Relaxed structures: Fm-3m KCl(110) on P63mc BeO(11-20)

3 cells of KCl(110) on 4 of BeO(11-20), with [1-10] along [0001]; the film is strained by −0.5% and −1.1% in the plane and +0.8% along its normal. The learned potential PET-MAD placed the film on the substrate, for up to three pairs of terminations. DFT then relaxed up to 6 Å on each side of the interface, with the rest of the substrate held and the rest of the film rigid, and the same atoms of each slab alone.

The interface (96 Be, 27 Cl, 27 K and 96 O atoms), relaxed in r2SCAN+rVV10:
246
Lattice="4.3662 0 0 0 18.6278 0 0 0 48" pbc="T T F"
O 2.756 0.756 6.501
O 0.573 3.904 6.502
O 2.756 5.413 6.501
O 0.573 8.561 6.502
O 2.756 10.07 6.501
O 0.573 13.218 6.502
O 2.756 14.727 6.501
O 0.573 17.875 6.502
Be 4.259 0.61 6.682
Be 2.075 4.052 6.682
Be 4.259 5.266 6.682
Be 2.075 8.709 6.682
Be 4.259 9.924 6.682
Be 2.075 13.366 6.682
Be 4.259 14.58 6.682
Be 2.075 18.023 6.682
O 0.538 1.551 7.797
Be 2.186 1.57 7.765
Be 0.002 3.09 7.765
O 2.72 3.108 7.796
O 0.538 6.208 7.797
Be 2.186 6.227 7.765
Be 0.002 7.746 7.765
O 2.72 7.766 7.796
O 0.538 10.865 7.797
Be 2.186 10.884 7.765
Be 0.002 12.403 7.765
O 2.72 12.422 7.796
O 0.538 15.522 7.797
Be 2.186 15.541 7.765
Be 0.002 17.06 7.765
O 2.72 17.079 7.796
O 2.716 0.781 9.154
Be 4.362 0.772 9.17
O 0.533 3.877 9.155
Be 2.179 3.886 9.171
O 2.716 5.438 9.154
Be 4.362 5.429 9.17
O 0.533 8.534 9.155
Be 2.179 8.543 9.171
O 2.716 10.095 9.154
Be 4.362 10.086 9.17
O 0.533 13.19 9.155
Be 2.179 13.2 9.171
Be 4.362 14.743 9.17
O 2.716 14.752 9.154
O 0.533 17.848 9.155
Be 2.179 17.857 9.171
O 0.533 1.552 10.492
Be 2.183 1.552 10.492
Be 0 3.105 10.492
O 2.716 3.105 10.492
O 0.533 6.209 10.492
Be 2.183 6.209 10.492
Be 0 7.762 10.492
O 2.716 7.762 10.492
O 0.533 10.866 10.492
Be 2.183 10.866 10.492
Be 0 12.418 10.492
O 2.716 12.418 10.492
O 0.533 15.523 10.492
Be 2.183 15.523 10.492
Be 0 17.076 10.492
O 2.716 17.076 10.492
Be 0 0.776 11.836
O 2.716 0.776 11.836
O 0.533 3.881 11.836
Be 2.183 3.881 11.836
Be 0 5.433 11.836
O 2.716 5.433 11.836
O 0.533 8.538 11.836
Be 2.183 8.538 11.836
Be 0 10.09 11.836
O 2.716 10.09 11.836
O 0.533 13.195 11.836
Be 2.183 13.195 11.836
Be 0 14.747 11.836
O 2.716 14.747 11.836
O 0.533 17.852 11.836
Be 2.183 17.852 11.836
O 0.533 1.552 13.181
Be 2.183 1.552 13.181
Be 0 3.105 13.181
O 2.716 3.105 13.181
O 0.533 6.209 13.181
Be 2.183 6.209 13.181
Be 0 7.762 13.181
O 2.716 7.762 13.181
O 0.533 10.866 13.181
Be 2.183 10.866 13.181
Be 0 12.418 13.181
O 2.716 12.418 13.181
O 0.533 15.523 13.181
Be 2.183 15.523 13.181
Be 0 17.076 13.181
O 2.716 17.076 13.181
Be 0 0.776 14.525
O 2.716 0.776 14.525
O 0.533 3.881 14.525
Be 2.183 3.881 14.525
Be 0 5.433 14.525
O 2.716 5.433 14.525
O 0.533 8.538 14.525
Be 2.183 8.538 14.525
Be 0 10.09 14.525
O 2.716 10.09 14.525
O 0.533 13.195 14.525
Be 2.183 13.195 14.525
Be 0 14.747 14.525
O 2.716 14.747 14.525
O 0.533 17.852 14.525
Be 2.183 17.852 14.525
O 0.533 1.552 15.869
Be 2.183 1.552 15.869
Be 0 3.105 15.869
O 2.716 3.105 15.869
O 0.533 6.209 15.869
Be 2.183 6.209 15.869
Be 0 7.762 15.869
O 2.716 7.762 15.869
O 0.533 10.866 15.869
Be 2.183 10.866 15.869
Be 0 12.418 15.869
O 2.716 12.418 15.869
O 0.533 15.523 15.869
Be 2.183 15.523 15.869
Be 0 17.076 15.869
O 2.716 17.076 15.869
Be 0.007 0.774 17.21
O 2.725 0.774 17.201
O 0.54 3.883 17.213
Be 2.189 3.884 17.208
Be 0.005 5.436 17.213
O 2.722 5.436 17.21
O 0.533 8.537 17.215
Be 2.184 8.548 17.222
O 2.712 10.093 17.231
Be 4.361 10.097 17.224
O 0.531 13.194 17.211
Be 2.18 13.185 17.221
O 2.715 14.742 17.211
Be 4.364 14.743 17.212
Be 2.186 17.848 17.205
O 0.538 17.856 17.209
Be 2.197 1.555 18.511
Be 0.011 3.101 18.54
O 2.729 3.107 18.539
Be 2.187 6.22 18.529
Be 0 7.77 18.54
Be 4.356 12.412 18.536
O 0.53 15.523 18.548
Be 2.18 15.521 18.535
Be 0.001 17.07 18.533
O 2.72 17.078 18.534
O 0.548 1.549 18.557
O 0.538 6.205 18.559
O 2.716 7.77 18.572
O 0.52 10.86 18.561
Be 2.17 10.865 18.601
O 2.706 12.422 18.571
Be 0.022 0.751 19.943
O 2.741 0.771 19.878
O 0.563 3.872 19.923
Be 2.213 3.884 19.935
Be 0.017 5.409 19.948
O 2.734 5.42 19.9
O 0.529 8.542 19.928
O 0.513 13.206 19.902
Be 4.358 14.736 19.938
O 2.708 14.759 19.916
O 0.551 17.847 19.911
Be 2.201 17.86 19.914
Be 2.181 8.575 19.982
O 2.701 10.1 19.986
Be 4.351 10.099 19.977
Be 2.162 13.204 19.959
Be 2.095 1.722 20.942
Be 2.075 6.335 20.996
Be 4.246 7.592 21.002
Be 4.207 12.259 20.988
Be 2.072 15.72 21.028
Be 4.271 16.908 21.047
Be 4.304 2.949 21.071
O 0.607 1.557 21.237
O 2.795 3.043 21.166
O 0.574 6.242 21.214
O 2.747 7.694 21.239
O 0.531 10.937 21.198
O 0.57 15.532 21.208
O 2.77 17.074 21.165
Be 2.079 10.982 21.314
O 2.719 12.455 21.258
Cl 2.37 10.31 23.451
K 1.946 13.559 23.725
Cl 1.699 4.212 23.918
K 1.875 7.251 23.895
K 1.763 1.063 23.951
Cl 1.818 16.595 24.105
K 4.299 10.402 25.838
Cl 4.115 13.438 25.917
K 3.942 4.203 26.015
Cl 4.064 7.352 26.021
Cl 3.987 1.094 26.072
K 4.021 16.587 26.119
Cl 1.991 10.404 28.14
K 1.885 7.304 28.246
K 1.91 13.5 28.195
K 1.843 1.093 28.262
Cl 1.831 4.211 28.269
Cl 1.863 16.595 28.32
Cl 4.062 1.091 30.459
K 4.062 4.195 30.459
Cl 4.062 7.3 30.459
K 4.062 10.404 30.459
Cl 4.062 13.509 30.459
K 4.062 16.614 30.459
K 1.879 1.091 32.683
Cl 1.879 4.195 32.683
K 1.879 7.3 32.683
Cl 1.879 10.404 32.683
K 1.879 13.509 32.683
Cl 1.879 16.614 32.683
Cl 4.062 1.091 34.907
K 4.062 4.195 34.907
Cl 4.062 7.3 34.907
K 4.062 10.404 34.907
Cl 4.062 13.509 34.907
K 4.062 16.614 34.907
K 1.879 1.091 37.131
Cl 1.879 4.195 37.131
K 1.879 7.3 37.131
Cl 1.879 10.404 37.131
K 1.879 13.509 37.131
Cl 1.879 16.614 37.131
Cl 4.061 1.093 39.377
K 4.067 4.198 39.386
Cl 4.061 7.303 39.377
K 4.067 10.407 39.386
Cl 4.061 13.512 39.377
K 4.067 16.616 39.386
K 1.875 1.089 41.483
Cl 1.887 4.193 41.537
K 1.875 7.298 41.483
Cl 1.887 10.402 41.537
K 1.875 13.507 41.483
Cl 1.887 16.612 41.537

The strained slab of Fm-3m KCl(110) alone (27 Cl and 27 K atoms), relaxed in r2SCAN+rVV10:
54
Lattice="4.3662 0 0 0 18.6278 0 0 0 30.72" pbc="T T F"
Cl 1.916 4.198 6.505
Cl 1.905 10.411 6.512
Cl 1.904 16.617 6.506
K 1.898 1.092 6.578
K 1.895 7.301 6.574
K 1.903 13.513 6.579
Cl 4.084 1.098 8.694
K 4.096 4.2 8.654
Cl 4.08 7.305 8.689
K 4.084 10.411 8.652
Cl 4.085 13.518 8.694
K 4.084 16.619 8.654
K 1.905 1.099 10.936
Cl 1.905 4.203 10.914
K 1.901 7.305 10.935
Cl 1.904 10.408 10.915
K 1.901 13.512 10.938
Cl 1.9 16.62 10.916
Cl 4.086 1.098 13.138
K 4.086 4.203 13.138
Cl 4.086 7.307 13.138
K 4.086 10.412 13.138
Cl 4.086 13.517 13.138
K 4.086 16.621 13.138
K 1.903 1.098 15.361
Cl 1.903 4.203 15.361
K 1.903 7.307 15.361
Cl 1.903 10.412 15.361
K 1.903 13.517 15.361
Cl 1.903 16.621 15.361
Cl 4.086 1.098 17.585
K 4.086 4.203 17.585
Cl 4.086 7.307 17.585
K 4.086 10.412 17.585
Cl 4.086 13.517 17.585
K 4.086 16.621 17.585
K 1.903 1.098 19.809
Cl 1.903 4.203 19.809
K 1.903 7.307 19.809
Cl 1.903 10.412 19.809
K 1.903 13.517 19.809
Cl 1.903 16.621 19.809
Cl 4.085 1.101 22.056
K 4.091 4.205 22.064
Cl 4.085 7.31 22.056
K 4.091 10.415 22.064
Cl 4.085 13.519 22.056
K 4.091 16.624 22.064
K 1.899 1.097 24.162
Cl 1.911 4.201 24.215
K 1.899 7.306 24.162
Cl 1.911 10.41 24.215
K 1.899 13.515 24.162
Cl 1.911 16.619 24.215
